Relaxed surfaces of Pd4Bi (R-3m)

Miller indices refer to the conventional cell with roughly a = 5.7 Å, c = 35.3 Å. A slab's termination, or an adsorbate's site, needn't be the most stable one. Unless it was free, the lattice is the bulk crystal's, which may come from another functional.

A (0001) slab (4 Bi and 16 Pd atoms), relaxed in r2SCAN:
20
Lattice="5.7337 0 0 -2.8669 4.9655 0 0 0 23.8679" pbc="T T F"
Bi 0 0 7.219
Pd -1.419 2.491 7.336
Pd 1.419 2.491 7.336
Pd 0 4.949 7.336
Pd 0 1.66 9.647
Bi 2.867 1.655 9.636
Pd -1.429 4.136 9.647
Pd 1.429 4.136 9.647
Pd 1.433 0.828 11.934
Pd 4.3 0.828 11.934
Pd 0 3.31 11.934
Pd 2.867 3.31 11.934
Bi 0 0 14.232
Pd -1.429 2.485 14.221
Pd 1.429 2.485 14.221
Pd 0 4.961 14.221
Pd 0 1.671 16.532
Pd -1.419 4.13 16.532
Pd 1.419 4.13 16.532
Bi 2.867 1.655 16.649

A (20-25) slab (20 Bi and 80 Pd atoms), relaxed in r2SCAN:
100
Lattice="5.7337 0 0 -2.8669 24.9086 0 0 0 23.9233" pbc="T T F"
Bi 2.867 5.06 7.17
Bi 2.867 14.835 7.183
Bi 0 19.968 7.192
Bi 2.867 24.882 7.228
Pd 1.457 2.484 7.322
Pd 4.277 2.484 7.322
Pd 0 5.023 7.339
Pd 1.433 12.366 7.324
Pd 4.301 12.366 7.324
Pd 0 14.939 7.317
Pd -1.424 17.423 7.298
Pd 1.424 17.423 7.298
Pd 2.867 20.006 7.294
Pd 1.396 7.521 7.353
Pd 4.338 7.521 7.353
Pd 2.867 9.983 7.353
Pd -1.423 22.453 7.418
Pd 1.423 22.453 7.418
Pd 0 24.896 7.414
Pd 0 9.973 7.451
Bi 2.867 18.347 9.537
Pd 1.437 0.782 9.628
Pd 4.297 0.782 9.628
Bi 0 3.255 9.582
Pd 2.867 3.345 9.617
Pd 1.448 5.803 9.624
Pd 4.286 5.803 9.624
Bi 2.867 8.379 9.557
Bi 0 13.217 9.572
Pd 2.867 13.273 9.623
Pd -1.455 15.778 9.587
Pd 1.455 15.778 9.587
Pd 0 18.284 9.599
Pd -1.396 20.804 9.619
Pd 1.396 20.804 9.619
Pd 0 8.335 9.683
Pd 1.445 10.805 9.701
Pd 4.289 10.805 9.701
Pd 0 23.264 9.705
Pd 2.867 23.273 9.654
Pd -1.462 14.073 11.917
Pd 1.462 14.073 11.917
Pd 2.867 16.614 11.95
Pd -1.428 19.1 11.947
Pd 1.428 19.1 11.947
Bi 2.867 21.635 11.946
Pd 0 1.645 11.972
Bi 2.867 1.624 11.977
Pd 1.428 4.159 11.977
Pd 4.306 4.159 11.977
Pd 2.867 6.645 11.974
Bi 0 6.74 11.969
Pd 1.462 9.186 12.006
Pd 4.272 9.186 12.006
Pd 0 11.629 11.962
Pd 2.867 11.629 11.962
Bi 0 16.518 11.954
Pd 0 21.613 11.952
Pd -1.433 24.084 11.962
Pd 1.433 24.084 11.962
Pd 1.445 12.453 14.222
Pd 4.289 12.453 14.222
Pd 0 14.924 14.24
Pd 2.867 24.904 14.218
Pd 1.396 2.455 14.304
Pd 4.338 2.455 14.304
Pd 0 4.974 14.324
Pd 1.455 7.481 14.336
Pd 4.279 7.481 14.336
Pd 2.867 9.986 14.3
Pd -1.448 17.456 14.299
Pd 1.448 17.456 14.299
Pd 2.867 19.913 14.307
Bi 0 20.004 14.342
Pd -1.437 22.477 14.295
Pd 1.437 22.477 14.295
Pd 0 24.894 14.269
Bi 2.867 4.911 14.386
Bi 0 10.041 14.351
Bi 2.867 14.88 14.366
Pd 1.423 0.806 16.505
Pd 4.31 0.806 16.505
Pd 0 13.286 16.472
Pd 2.867 23.271 16.509
Pd 2.867 3.253 16.629
Pd 1.424 5.836 16.625
Pd 4.309 5.836 16.625
Pd 0 8.32 16.606
Pd 1.433 10.892 16.599
Pd 4.301 10.892 16.599
Pd 2.867 13.276 16.571
Pd -1.396 15.737 16.57
Pd 1.396 15.737 16.57
Pd 0 18.236 16.585
Pd -1.457 20.775 16.602
Pd 1.457 20.775 16.602
Bi 0 3.291 16.731
Bi 2.867 8.424 16.74
Bi 0 23.285 16.695
Bi 2.867 18.199 16.754

A (10-11) slab (12 Bi and 48 Pd atoms), relaxed in r2SCAN with the first 24 atoms held:
60
Lattice="5.7337 0 0 -2.8669 11.8628 0 0 0 28.7094" pbc="T T F"
Pd 1.433 0.346 11.646
Pd 4.3 0.346 11.646
Bi 0 2.719 12.147
Pd 2.867 2.736 12.176
Pd 1.437 5.236 12.63
Pd 4.296 5.236 12.63
Pd 0 7.667 13.126
Bi 2.867 7.797 13.103
Pd -1.407 10.173 13.62
Pd 1.407 10.173 13.62
Pd 0 0.693 14.104
Pd 2.867 0.693 14.104
Pd 1.46 3.076 14.588
Pd 4.274 3.076 14.588
Bi 0 5.451 15.105
Pd 2.867 5.581 15.082
Pd -1.429 8.013 15.578
Pd 1.429 8.013 15.578
Pd 0 10.513 16.032
Bi 2.867 10.529 16.061
Pd 1.433 1.039 16.562
Pd 4.3 1.039 16.562
Pd 0 3.428 17.093
Bi 2.867 3.412 17.064
Bi 2.867 2.128 7.272
Pd 0 2.167 7.428
Pd 1.424 4.547 7.769
Pd 4.31 4.547 7.769
Bi 0 7.108 8.093
Pd 2.867 6.998 8.256
Pd -1.466 9.465 8.725
Pd 1.466 9.465 8.725
Pd 2.867 0.033 9.105
Pd 2.867 11.838 9.196
Pd 1.431 2.381 9.71
Pd 4.302 2.381 9.71
Bi 2.867 4.837 10.142
Pd 0 4.914 10.174
Pd -1.417 7.337 10.644
Pd 1.417 7.337 10.644
Bi 0 9.849 11.069
Pd 2.867 9.821 11.141
Pd 1.453 5.888 17.577
Pd 4.281 5.888 17.577
Pd 2.867 8.318 18.028
Bi 0 8.418 18.077
Pd -1.429 10.835 18.533
Pd 1.429 10.835 18.533
Pd 0 1.38 18.91
Pd 2.867 1.385 18.923
Pd 1.401 3.79 19.545
Pd 4.333 3.79 19.545
Pd 0 6.244 19.953
Bi 2.867 6.15 20.132
Pd -1.457 8.69 20.45
Pd 1.457 8.69 20.45
Pd 2.867 11.103 20.855
Bi 0 11.134 21.046
Pd 1.409 1.602 21.212
Pd 4.324 1.602 21.212

A (10-14) slab (12 Bi and 48 Pd atoms), relaxed in r2SCAN with the first 20 atoms held:
60
Lattice="5.7337 0 0 0 13.4841 0 0 0 26.9699" pbc="T T F"
Pd 0 1.199 11.577
Bi 2.867 1.173 11.556
Pd 1.433 12.265 11.954
Pd 4.3 12.265 11.954
Pd 2.867 9.847 12.332
Bi 0 9.873 12.352
Pd 1.437 7.353 12.82
Pd 4.296 7.353 12.82
Pd 0 4.908 13.245
Bi 2.867 4.796 13.314
Pd 1.407 2.395 13.699
Pd 4.327 2.395 13.699
Pd 0 0 14.117
Pd 2.867 0 14.117
Pd 1.407 11.089 14.535
Pd 4.327 11.089 14.535
Bi 2.867 8.688 14.92
Pd 0 8.576 14.989
Pd 1.437 6.131 15.414
Pd 4.296 6.131 15.414
Bi 0 12.072 7.25
Pd 2.867 12.107 7.402
Pd 1.45 9.77 7.778
Pd 4.284 9.77 7.778
Bi 2.867 7.299 7.969
Pd 0 7.391 8.064
Pd 1.439 4.897 8.536
Pd 4.295 4.897 8.536
Bi 0 2.385 8.898
Pd 2.867 2.487 9
Pd 1.432 13.464 9.322
Pd 4.302 13.464 9.322
Pd 0 11.056 9.822
Pd 2.867 11.066 9.89
Pd 1.467 8.597 10.228
Pd 4.266 8.597 10.228
Bi 0 6.185 10.588
Pd 2.867 6.128 10.675
Pd 1.415 3.672 11.096
Pd 4.319 3.672 11.096
Pd 2.867 3.63 15.835
Bi 0 3.635 15.959
Pd 1.419 1.205 16.218
Pd 4.315 1.205 16.218
Pd 0 12.261 16.688
Bi 2.867 12.34 16.712
Pd 1.417 9.798 17.074
Pd 4.317 9.798 17.074
Pd 2.867 7.298 17.598
Bi 0 7.139 17.855
Pd 1.487 4.808 17.999
Pd 4.247 4.808 17.999
Pd 2.867 2.395 18.306
Pd 0 2.429 18.402
Pd 1.427 0.104 18.812
Pd 4.307 0.104 18.812
Pd 2.867 11.15 19.177
Bi 0 11.21 19.336
Pd 1.467 8.78 19.549
Pd 4.266 8.78 19.549
